Relaxed structures: Pnma NaMgF3(010) on P4/nmm WO3(001)

1 cell of NaMgF3(010) on 1 of WO3(001), with [100] along [100]; the film is strained by +0.6% and −2.6% in the plane and +0.7% along its normal. The learned potential PET-MAD placed the film on the substrate, for up to three pairs of terminations. DFT then relaxed up to 6 Å on each side of the interface, with the rest of the substrate held and the rest of the film rigid, and the same atoms of each slab alone.

The interface (30 F, 10 Mg, 10 Na, 36 O and 12 W atoms), relaxed in r2SCAN+rVV10:
98
Lattice="5.3025 0 0 0 5.3025 0 0 0 57.6" pbc="T T F"
O 0 2.65 7.269
W 0.006 2.653 8.954
O 1.351 1.299 9.229
O 3.949 1.298 9.23
O 1.346 4.006 9.219
O 3.942 3.998 9.219
W 2.656 0.001 9.645
O 5.3 2.655 11.277
O 2.653 5.3 11.363
W 0 2.651 13.031
O 1.326 1.326 13.288
O 3.977 1.326 13.288
O 1.326 3.977 13.288
O 3.977 3.977 13.288
W 2.651 0 13.544
O 0 2.651 15.198
O 2.651 0 15.297
W 0 2.651 16.952
O 1.326 1.326 17.208
O 3.977 1.326 17.208
O 1.326 3.977 17.208
O 3.977 3.977 17.208
W 2.651 0 17.465
O 0 2.651 19.119
O 2.651 0 19.218
W 0 2.651 20.872
O 1.326 1.326 21.128
O 3.977 1.326 21.128
O 1.326 3.977 21.128
O 3.977 3.977 21.128
W 2.651 0 21.385
O 0 2.651 23.039
O 2.651 0 23.138
W 0 2.651 24.792
O 1.326 1.326 25.049
O 3.977 1.326 25.049
O 1.326 3.977 25.049
O 3.977 3.977 25.049
W 2.653 5.297 25.331
O 5.285 2.72 26.976
O 2.664 5.272 27.078
W 0.009 2.598 28.698
O 1.321 1.359 28.977
O 3.99 1.369 29.019
O 1.298 3.973 29.151
O 4.03 3.981 29.2
W 2.66 5.239 29.351
O 2.612 0.167 31.025
F 0.893 2.219 32.305
F 3.547 2.621 32.435
Mg 2.418 1.119 32.903
Mg 5.072 3.625 33.006
F 1.217 4.873 33.306
F 3.912 5.192 33.354
Na 5.299 0.907 34.819
F 2.226 1.6 34.81
Na 2.639 3.814 34.764
F 4.901 3.108 34.855
F 1.312 4.752 36.327
F 3.962 5.26 36.344
Mg 2.388 1.039 36.732
Mg 5.039 3.673 36.751
F 0.807 2.088 37.141
F 3.458 2.616 37.144
Na 2.124 3.61 38.649
F 2.544 0.52 38.651
Na 4.779 1.094 38.651
F 5.209 4.187 38.651
F 0.805 2.076 40.175
F 3.458 2.622 40.166
Mg 2.397 1.025 40.553
Mg 5.049 3.676 40.552
F 1.335 4.732 40.937
F 3.987 5.272 40.932
Na 0.011 0.955 42.453
F 2.249 1.531 42.454
F 4.889 3.165 42.454
Na 2.668 3.743 42.455
F 1.334 4.733 43.972
F 3.985 5.272 43.977
Mg 2.397 1.026 44.355
Mg 5.048 3.676 44.357
F 0.806 2.079 44.734
F 3.459 2.622 44.742
F 2.543 0.541 46.269
Na 4.782 1.086 46.26
Na 2.132 3.615 46.262
F 5.199 4.163 46.269
F 0.779 2.056 47.835
F 3.432 2.647 47.834
Mg 2.4 1.012 48.193
Mg 5.053 3.692 48.193
F 4.02 0.006 48.533
F 1.371 4.696 48.532
Na 0.017 1.125 49.954
Na 2.668 3.579 49.952
F 2.248 1.408 50.112
F 4.897 3.297 50.112

The strained slab of Pnma NaMgF3(010) alone (30 F, 10 Mg and 10 Na atoms), relaxed in r2SCAN+rVV10:
50
Lattice="5.3025 0 0 0 5.3025 0 0 0 30.72" pbc="T T F"
F 0.951 1.867 6.561
F 3.602 2.358 6.56
Mg 2.513 0.862 7.005
Mg 5.164 3.362 7.004
F 1.359 4.581 7.244
F 4.01 4.946 7.246
Na 0.078 0.691 8.791
Na 2.728 3.533 8.788
F 2.351 1.297 8.893
F 5 2.926 8.892
F 1.436 4.489 10.383
F 4.088 5.036 10.388
Mg 2.492 0.785 10.799
Mg 5.143 3.437 10.799
F 0.908 1.844 11.19
F 3.56 2.377 11.192
F 2.646 0.277 12.708
Na 4.881 0.851 12.708
Na 2.226 3.367 12.707
F 0.008 3.944 12.708
F 0.907 1.833 14.233
F 3.56 2.379 14.224
Mg 2.499 0.782 14.61
Mg 5.151 3.433 14.609
F 1.437 4.489 14.995
F 4.088 5.029 14.989
Na 0.113 0.712 16.511
F 2.351 1.288 16.512
F 4.991 2.922 16.512
Na 2.77 3.5 16.512
F 1.436 4.489 18.029
F 4.087 5.029 18.034
Mg 2.499 0.783 18.413
Mg 5.15 3.433 18.414
F 0.908 1.836 18.792
F 3.561 2.379 18.8
F 2.644 0.298 20.327
Na 4.884 0.843 20.318
Na 2.234 3.372 20.319
F 5.301 3.92 20.327
F 0.881 1.813 21.892
F 3.534 2.404 21.891
Mg 2.502 0.769 22.251
Mg 5.155 3.449 22.25
F 1.473 4.453 22.59
F 4.122 5.065 22.59
Na 0.118 0.882 24.012
Na 2.77 3.336 24.009
F 2.35 1.165 24.169
F 4.999 3.054 24.17

The interface (30 F, 10 Mg, 10 Na, 36 O and 12 W atoms), relaxed in r2SCAN+rVV10:
98
Lattice="5.3025 0 0 0 5.3025 0 0 0 57.6" pbc="T T F"
O 0 2.65 7.182
W 0.006 2.653 8.867
O 1.351 1.299 9.142
O 3.949 1.298 9.144
O 1.346 4.006 9.132
O 3.942 3.998 9.132
W 2.656 0.001 9.558
O 5.3 2.655 11.19
O 2.653 5.3 11.276
W 0 2.651 12.945
O 1.326 1.326 13.201
O 3.977 1.326 13.201
O 1.326 3.977 13.201
O 3.977 3.977 13.201
W 2.651 0 13.458
O 0 2.651 15.112
O 2.651 0 15.211
W 0 2.651 16.865
O 1.326 1.326 17.122
O 3.977 1.326 17.122
O 1.326 3.977 17.122
O 3.977 3.977 17.122
W 2.651 0 17.378
O 0 2.651 19.032
O 2.651 0 19.131
W 0 2.651 20.785
O 1.326 1.326 21.042
O 3.977 1.326 21.042
O 1.326 3.977 21.042
O 3.977 3.977 21.042
W 2.651 0 21.298
O 0 2.651 22.953
O 2.651 0 23.052
W 0 2.651 24.706
O 1.326 1.326 24.962
O 3.977 1.326 24.962
O 1.326 3.977 24.962
O 3.977 3.977 24.962
W 2.65 5.3 25.247
O 0.004 2.685 26.894
O 2.642 5.283 26.991
W 5.28 2.616 28.618
O 1.305 1.365 28.969
O 3.981 1.368 28.974
O 4.013 3.983 29.029
O 1.285 3.961 29.108
W 2.626 5.261 29.289
O 2.667 0.074 30.974
F 0.799 1.582 32.43
F 3.55 3.286 32.45
Na 3.93 1.155 32.647
Na 1.348 3.721 32.601
F 2.614 0.054 34.026
F 5.28 4.79 33.994
Mg 1.011 1.106 34.34
Mg 3.682 3.75 34.35
F 2.059 2.715 34.713
F 4.706 2.133 34.757
F 1.156 0.614 36.273
Na 3.395 1.148 36.291
Na 0.756 3.696 36.276
F 3.817 4.236 36.275
F 4.711 2.147 37.813
F 2.062 2.693 37.804
Mg 1.001 1.096 38.19
Mg 3.653 3.746 38.189
F 2.591 0.04 38.569
F 5.241 4.803 38.575
Na 3.918 1.026 40.091
F 0.853 1.602 40.091
F 3.493 3.236 40.092
Na 1.272 3.814 40.092
F 2.589 0.04 41.614
F 5.241 4.803 41.609
Mg 1.001 1.097 41.993
Mg 3.652 3.747 41.994
F 4.712 2.15 42.372
F 2.062 2.693 42.38
F 1.148 0.591 43.896
Na 3.383 1.165 43.896
Na 0.728 3.681 43.895
F 3.813 4.258 43.896
F 4.712 2.156 45.42
F 2.062 2.693 45.415
Mg 0.996 1.099 45.802
Mg 3.648 3.752 45.802
F 2.587 0.043 46.211
F 5.237 4.807 46.217
F 0.86 1.608 47.709
F 3.508 3.244 47.71
Na 3.89 1.005 47.794
Na 1.237 3.849 47.799
F 5.171 4.898 49.368
F 2.518 5.259 49.369
Mg 1.022 1.178 49.593
Mg 3.673 3.678 49.592
F 4.774 2.192 50.051
F 2.122 2.665 50.055

The strained slab of Pnma NaMgF3(010) alone (30 F, 10 Mg and 10 Na atoms), relaxed in r2SCAN+rVV10:
50
Lattice="5.3025 0 0 0 5.3025 0 0 0 30.72" pbc="T T F"
F 0.682 1.486 6.548
F 3.333 3.386 6.548
Na 3.751 1.213 6.694
Na 1.101 3.658 6.696
F 2.483 0.106 8.148
F 5.135 4.765 8.148
Mg 0.845 1.096 8.464
Mg 3.497 3.776 8.464
F 4.529 2.141 8.82
F 1.878 2.731 8.82
F 0.989 0.63 10.393
Na 3.234 1.167 10.392
Na 0.586 3.709 10.391
F 3.644 4.243 10.392
F 4.549 2.163 11.932
F 1.9 2.709 11.922
Mg 0.839 1.112 12.309
Mg 3.491 3.763 12.308
F 2.428 0.056 12.688
F 5.079 4.819 12.693
Na 3.756 1.042 14.209
F 0.691 1.618 14.21
F 3.331 3.252 14.21
Na 1.11 3.83 14.211
F 2.427 0.056 15.733
F 5.078 4.82 15.727
Mg 0.838 1.113 16.112
Mg 3.489 3.763 16.113
F 4.55 2.166 16.49
F 1.9 2.709 16.499
F 0.986 0.607 18.015
Na 3.221 1.181 18.015
Na 0.566 3.697 18.013
F 3.65 4.274 18.015
F 4.55 2.172 19.539
F 1.9 2.709 19.533
Mg 0.834 1.115 19.921
Mg 3.486 3.768 19.921
F 2.425 0.059 20.33
F 5.075 4.824 20.335
F 0.698 1.624 21.827
F 3.345 3.26 21.829
Na 3.728 1.021 21.912
Na 1.075 3.865 21.917
F 5.008 4.914 23.486
F 2.356 5.275 23.488
Mg 0.86 1.194 23.711
Mg 3.511 3.694 23.71
F 4.612 2.209 24.17
F 1.96 2.681 24.174
